Relaxed structures: PbFI on GaSe

In the stack, the two sheets are strained by up to about 3% to share a cell.

The stack (F20Ga30I20Pb20Se30), relaxed in r2SCAN+rVV10:
120
Lattice="13.3616 0 0 -0.2633 13.359 0 0 0 28.5509" pbc="T T F"
Se 7.72 0.293 6.973
Se 4.14 1.183 6.984
Se 0.555 2.078 6.986
Se 10.34 2.963 6.97
Se 6.759 3.853 6.981
Se 3.173 4.747 6.984
Se 12.958 5.633 6.969
Se 9.378 6.523 6.98
Se 5.793 7.42 6.981
Se 2.217 8.309 6.965
Se 11.998 9.201 6.975
Se 8.412 10.096 6.98
Se 4.836 10.981 6.969
Se 1.255 11.87 6.985
Se 11.031 12.764 6.99
Ga 13.356 0.008 8.166
Ga 9.769 0.905 8.166
Ga 6.202 1.782 8.167
Ga 2.615 2.677 8.169
Ga 12.388 3.573 8.165
Ga 8.82 4.451 8.163
Ga 5.234 5.349 8.161
Ga 1.647 6.249 8.157
Ga 11.442 7.128 8.155
Ga 7.855 8.024 8.156
Ga 4.266 8.917 8.159
Ga 0.697 9.793 8.162
Ga 10.472 10.687 8.165
Ga 6.885 11.589 8.164
Ga 3.318 12.469 8.164
Ga 13.354 0.009 10.604
Ga 9.77 0.903 10.604
Ga 6.201 1.782 10.604
Ga 2.615 2.676 10.61
Ga 12.39 3.569 10.603
Ga 8.819 4.449 10.596
Ga 5.236 5.348 10.595
Ga 1.65 6.252 10.583
Ga 11.446 7.133 10.579
Ga 7.859 8.029 10.584
Ga 4.268 8.916 10.589
Ga 0.696 9.79 10.594
Ga 10.469 10.684 10.602
Ga 6.884 11.587 10.599
Ga 3.315 12.47 10.597
Se 9.389 6.532 11.749
Se 7.72 0.286 11.797
Se 4.143 1.178 11.796
Se 0.555 2.078 11.8
Se 10.338 2.968 11.807
Se 6.758 3.859 11.79
Se 3.17 4.762 11.773
Se 12.96 5.647 11.765
Se 5.805 7.422 11.76
Se 2.225 8.304 11.785
Se 12 9.192 11.786
Se 8.406 10.09 11.784
Se 4.827 10.973 11.785
Se 1.251 11.86 11.774
Se 11.03 12.756 11.78
I 11.66 0.848 15.468
I 7.624 2.173 15.464
I 3.591 3.494 15.476
I 12.91 4.826 15.498
I 8.861 6.172 15.505
I 4.82 7.519 15.489
I 0.797 8.858 15.468
I 10.144 10.191 15.462
I 6.119 11.529 15.471
I 2.079 12.871 15.475
Pb 4.97 0.839 17.052
Pb 0.937 2.172 17.053
Pb 10.267 3.504 17.055
Pb 6.234 4.84 17.057
Pb 2.199 6.18 17.058
Pb 11.525 7.52 17.059
Pb 7.489 8.856 17.058
Pb 3.452 10.189 17.056
Pb 12.778 11.524 17.054
Pb 8.741 12.862 17.052
F 0.31 0.17 18.491
F 6.995 0.169 18.484
F 2.959 1.505 18.487
F 9.637 1.507 18.491
F 5.604 2.842 18.491
F 12.283 2.839 18.487
F 1.57 4.178 18.492
F 8.245 4.175 18.486
F 4.21 5.514 18.484
F 10.895 5.515 18.492
F 0.177 6.852 18.482
F 6.857 6.852 18.491
F 2.822 8.187 18.489
F 9.506 8.188 18.482
F 5.471 9.522 18.482
F 12.151 9.52 18.488
F 1.436 10.856 18.482
F 8.118 10.854 18.488
F 4.083 12.191 18.489
F 10.765 12.191 18.482
Pb 11.655 0.837 19.919
Pb 7.62 2.172 19.92
Pb 3.585 3.508 19.92
Pb 12.912 4.843 19.919
Pb 8.878 6.179 19.919
Pb 4.843 7.515 19.92
Pb 0.808 8.852 19.922
Pb 10.135 10.19 19.922
Pb 6.099 11.526 19.92
Pb 2.065 12.861 19.919
I 4.975 0.836 21.51
I 0.94 2.172 21.51
I 10.267 3.509 21.51
I 6.232 4.845 21.51
I 2.197 6.181 21.51
I 11.524 7.516 21.51
I 7.489 8.852 21.509
I 3.454 10.188 21.509
I 12.781 11.523 21.51
I 8.746 12.859 21.51
